Relaxed crystal structures

Li6Pt2N3 (Amm2), relaxed in r2SCAN:
{"group": "Amm2", "cell": {"a": 3.741, "b": 11.289, "c": 6.457}, "sites": [["Li", "2a", 0, 0, 0], ["Li", "2b", 0.5, 0, 0.3187], ["Li", "4d", 0, 0.1156, 0.5624], ["Li", "4d", 0, 0.1632, 0.2085], ["Pt", "4e", 0.5, 0.1775, 0.8784], ["N", "2a", 0, 0, 0.3285], ["N", "4d", 0, 0.1776, 0.8785]]}

Li7Ba2NiN4 (Imm2), relaxed in r2SCAN:
{"group": "Imm2", "cell": {"a": 3.67, "b": 3.855, "c": 28.565}, "sites": [["Li", "2a", 0, 0, 0], ["Li", "2a", 0, 0, 0.1551], ["Li", "2a", 0, 0, 0.4736], ["Li", "2a", 0, 0, 0.6773], ["Li", "2b", 0, 0.5, 0.4035], ["Li", "2b", 0, 0.5, 0.7203], ["Li", "2b", 0, 0.5, 0.9298], ["Ba", "2a", 0, 0, 0.5768], ["Ba", "2b", 0, 0.5, 0.8265], ["Ni", "2b", 0, 0.5, 0.2514], ["N", "2a", 0, 0, 0.3974], ["N", "2a", 0, 0, 0.7515], ["N", "2b", 0, 0.5, 0.0041], ["N", "2b", 0, 0.5, 0.6462]]}

Li2Ni2N (P4/mmm), relaxed in r2SCAN:
{"group": "P4/mmm", "cell": {"a": 3.675, "c": 3.933}, "sites": [["Li", "1a", 0, 0, 0], ["Li", "1c", 0.5, 0.5, 0], ["Ni", "2e", 0, 0.5, 0.5], ["N", "1b", 0, 0, 0.5]]}

LiLaN (P4/nmm), relaxed in r2SCAN:
{"group": "P4/nmm", "origin": 2, "cell": {"a": 3.747, "c": 8.28}, "sites": [["Li", "2c", 0.25, 0.25, 0.1139], ["La", "2c", 0.25, 0.25, 0.6517], ["N", "2c", 0.25, 0.25, 0.3629]]}

LiAcN (P4/nmm), relaxed in r2SCAN:
{"group": "P4/nmm", "origin": 2, "cell": {"a": 3.898, "c": 8.392}, "sites": [["Li", "2c", 0.25, 0.25, 0.1141], ["Ac", "2c", 0.25, 0.25, 0.6586], ["N", "2c", 0.25, 0.25, 0.3601]]}

LiAcN (P4/nmm), relaxed in r2SCAN:
{"group": "P4/nmm", "origin": 2, "cell": {"a": 3.79, "c": 9.943}, "sites": [["Li", "2a", 0.75, 0.25, 0], ["Ac", "2c", 0.25, 0.25, 0.6399], ["N", "2c", 0.25, 0.25, 0.3955]]}

Li5Ni2CuN3 (Amm2), relaxed in r2SCAN:
{"group": "Amm2", "cell": {"a": 3.493, "b": 11.157, "c": 6.424}, "sites": [["Li", "2a", 0, 0, 0], ["Li", "4d", 0, 0.1312, 0.3983], ["Li", "4d", 0, 0.1662, 0.7658], ["Ni", "4e", 0.5, 0.1834, 0.0836], ["Cu", "2b", 0.5, 0, 0.6332], ["N", "2a", 0, 0, 0.6315], ["N", "4d", 0, 0.1826, 0.0836]]}
